Relaxed structures: Cmc21 Cs2Se3(010) on F-43m InP(100)

1 cell of Cs2Se3(010) on 4 of InP(100), with [001] along [01-1]; the film is strained by +4.6% and +1.9% in the plane and −2.4% along its normal. The learned potential PET-MAD placed the film on the substrate, for up to three pairs of terminations. DFT then relaxed up to 6 Å on each side of the interface, with the rest of the substrate held and the rest of the film rigid, and the same atoms of each slab alone.

The interface (16 Cs, 32 In, 32 P and 24 Se atoms), relaxed in r2SCAN+rVV10:
104
Lattice="0 8.3241 0 -8.3241 0 0 0 0 57.6" pbc="T T F"
In -0.001 0.005 6.651
In -4.163 4.167 6.651
P -4.161 1.784 6.856
P 0.001 2.387 6.858
P -8.323 5.946 6.856
P -4.161 6.549 6.858
In -6.242 2.08 8.411
In -2.084 2.08 8.412
In -6.247 6.242 8.412
In -2.08 6.242 8.411
P -6.236 4.16 9.899
P -2.088 4.161 9.899
P -6.25 8.323 9.899
P -2.074 8.322 9.899
In -4.162 0 11.363
In 0 0 11.363
In -4.162 4.162 11.363
In 0 4.162 11.363
P -4.162 2.081 12.834
P 0 2.081 12.834
P -4.162 6.243 12.834
P 0 6.243 12.834
In -6.243 2.081 14.306
In -2.081 2.081 14.306
In -6.243 6.243 14.306
In -2.081 6.243 14.306
P -6.243 0 15.777
P -2.081 0 15.777
P -6.243 4.162 15.777
P -2.081 4.162 15.777
In -4.162 0 17.249
In 0 0 17.249
In -4.162 4.162 17.249
In 0 4.162 17.249
P -4.162 2.081 18.72
P 0 2.081 18.72
P -4.162 6.243 18.72
P 0 6.243 18.72
In -6.243 2.081 20.192
In -2.081 2.081 20.192
In -6.243 6.243 20.192
In -2.081 6.243 20.192
P -6.243 0 21.663
P -2.081 0 21.663
P -6.243 4.162 21.663
P -2.081 4.162 21.663
In -4.162 0 23.135
In 0 0 23.135
In -4.162 4.162 23.135
In 0 4.162 23.135
P -4.196 2.073 24.588
P -0.017 2.078 24.591
P -8.303 6.246 24.627
P -4.16 6.249 24.622
In -2.117 2.147 26.038
In -6.27 1.983 26.071
In -6.226 6.255 26.144
In -2.072 6.255 26.107
P -1.766 0.076 27.535
P -6.041 4.078 27.526
P -2.355 4.18 27.668
P -6.423 8.319 27.777
In -4.049 0.413 28.339
In -0.02 3.709 28.267
Cs -4.664 4.94 30.371
Cs -0.58 7.07 30.398
Se -8.117 2.427 30.676
Se -3.565 1.337 31.041
Se -1.913 3.009 31.536
Se -5.178 7.495 32.746
Se -7.088 6.176 33.341
Se -3.266 6.212 33.363
Cs -5.308 2.986 33.882
Cs -1.12 0.676 34.245
Cs -1.084 4.873 35.867
Cs -5.245 7.227 36.188
Se -7.138 2.052 36.947
Se -3.354 2.052 36.95
Se -5.247 3.408 37.475
Se -1.085 7.571 38.278
Se -7.515 6.215 38.805
Se -2.976 6.213 38.806
Cs -1.083 3.066 39.566
Cs -5.246 0.712 39.887
Cs -5.246 4.873 41.471
Cs -1.083 7.227 41.791
Se -7.516 2.052 42.554
Se -2.976 2.052 42.551
Se -1.085 3.408 43.079
Se -5.247 7.571 43.882
Se -7.139 6.213 44.41
Se -3.353 6.215 44.409
Cs -5.245 3.066 45.17
Cs -1.084 0.712 45.491
Cs -1.086 4.916 47.057
Cs -5.241 7.195 47.36
Se -7.165 2.058 48.228
Se -3.343 2.061 48.226
Se -5.256 3.406 48.74
Se -1.077 7.585 49.544
Se -7.516 6.2 49.996
Se -2.97 6.218 50.006
Cs -1.089 3.28 50.801
Cs -5.251 0.495 50.938

The strained slab of Cmc21 Cs2Se3(010) alone (16 Cs and 24 Se atoms), relaxed in r2SCAN+rVV10:
40
Lattice="0 8.3241 0 -8.3241 0 0 0 0 33.6" pbc="T T F"
Cs -5.239 4.669 6.597
Cs -1.077 7.421 6.723
Se -7.512 2.032 7.48
Se -2.958 2.038 7.477
Se -1.07 3.415 7.944
Se -5.241 7.578 8.776
Se -7.136 6.216 9.287
Se -3.343 6.218 9.285
Cs -5.235 3.028 10.115
Cs -1.077 0.76 10.419
Cs -1.076 4.871 11.986
Cs -5.237 7.225 12.307
Se -7.13 2.049 13.067
Se -3.346 2.05 13.07
Se -5.239 3.406 13.595
Se -1.077 7.568 14.398
Se -7.507 6.213 14.925
Se -2.968 6.21 14.926
Cs -1.075 3.063 15.686
Cs -5.238 0.709 16.007
Cs -5.238 4.871 17.59
Cs -1.075 7.225 17.911
Se -7.508 2.05 18.674
Se -2.968 2.049 18.671
Se -1.077 3.406 19.199
Se -5.239 7.568 20.002
Se -7.131 6.21 20.529
Se -3.345 6.213 20.528
Cs -5.237 3.063 21.29
Cs -1.076 0.709 21.611
Cs -1.078 4.913 23.176
Cs -5.233 7.192 23.48
Se -7.157 2.055 24.347
Se -3.335 2.058 24.345
Se -5.248 3.403 24.86
Se -1.069 7.582 25.663
Se -7.508 6.198 26.116
Se -2.962 6.216 26.125
Cs -1.081 3.277 26.921
Cs -5.243 0.492 27.058

The interface (16 Cs, 32 In, 32 P and 24 Se atoms), relaxed in r2SCAN+rVV10:
104
Lattice="0 8.3241 0 -8.3241 0 0 0 0 60.48" pbc="T T F"
P -4.158 2.026 7.048
P -8.32 6.188 7.048
In -5.768 2.087 8.87
In -2.56 2.091 8.881
In -1.606 6.25 8.87
In -6.722 6.253 8.881
P -6.248 0.008 10.282
P -2.081 0.005 10.279
P -6.243 4.167 10.279
P -2.086 4.17 10.282
In -0.003 0.025 11.777
In -0.002 4.137 11.773
In -4.165 4.187 11.777
In -4.164 8.3 11.773
P -4.162 2.081 13.242
P 0 2.081 13.242
P -4.162 6.243 13.242
P 0 6.243 13.242
In -6.243 2.081 14.713
In -2.081 2.081 14.713
In -6.243 6.243 14.713
In -2.081 6.243 14.713
P -6.243 0 16.185
P -2.081 0 16.185
P -6.243 4.162 16.185
P -2.081 4.162 16.185
In -4.162 0 17.656
In 0 0 17.656
In -4.162 4.162 17.656
In 0 4.162 17.656
P -4.162 2.081 19.128
P 0 2.081 19.128
P -4.162 6.243 19.128
P 0 6.243 19.128
In -6.243 2.081 20.599
In -2.081 2.081 20.599
In -6.243 6.243 20.599
In -2.081 6.243 20.599
P -6.243 0 22.071
P -2.081 0 22.071
P -6.243 4.162 22.071
P -2.081 4.162 22.071
In -4.162 0 23.542
In 0 0 23.542
In -4.162 4.162 23.542
In 0 4.162 23.542
P -4.162 2.081 25.014
P 0 2.081 25.014
P -4.162 6.243 25.014
P 0 6.243 25.014
In -6.234 2.066 26.494
In -2.09 2.072 26.499
In -6.235 6.257 26.477
In -2.089 6.253 26.489
P -6.17 4.188 27.947
P -2.134 4.184 27.975
P -6.191 8.294 27.993
P -2.199 8.302 28.007
In -0.037 0.515 29.177
In -8.303 3.774 29.225
In -4.17 3.841 29.59
In -4.211 0.374 29.685
P -4.554 6.154 30.894
P -8.173 2.133 31.01
Cs -7.065 8.01 32.949
Cs -2.736 2.307 33.034
Se -4.275 5.893 33.081
Se -0.534 5.048 33.889
Se -2.192 6.681 34.169
Se -6.781 2.484 35.197
Se -4.837 1.21 35.744
Se -0.314 1.147 35.835
Cs -6.565 6.299 36.415
Cs -2.409 4.005 36.817
Cs -2.483 8.175 38.351
Cs -6.644 2.205 38.672
Se -4.753 5.354 39.435
Se -0.213 5.353 39.432
Se -6.646 6.71 39.96
Se -2.484 2.549 40.763
Se -4.375 1.191 41.291
Se -0.59 1.193 41.29
Cs -2.481 6.367 42.051
Cs -6.645 4.013 42.372
Cs -6.645 8.175 43.955
Cs -2.482 2.205 44.276
Se -4.375 5.353 45.036
Se -0.591 5.354 45.039
Se -2.484 6.71 45.564
Se -6.646 2.549 46.367
Se -4.752 1.193 46.893
Se -0.213 1.191 46.895
Cs -6.644 6.367 47.655
Cs -2.483 4.013 47.976
Cs -2.485 8.217 49.541
Cs -6.64 2.172 49.845
Se -4.742 5.362 50.71
Se -0.24 5.359 50.712
Se -6.655 6.708 51.225
Se -2.476 2.563 52.028
Se -4.369 1.196 52.49
Se -0.591 1.178 52.481
Cs -2.489 6.581 53.286
Cs -6.65 3.796 53.423
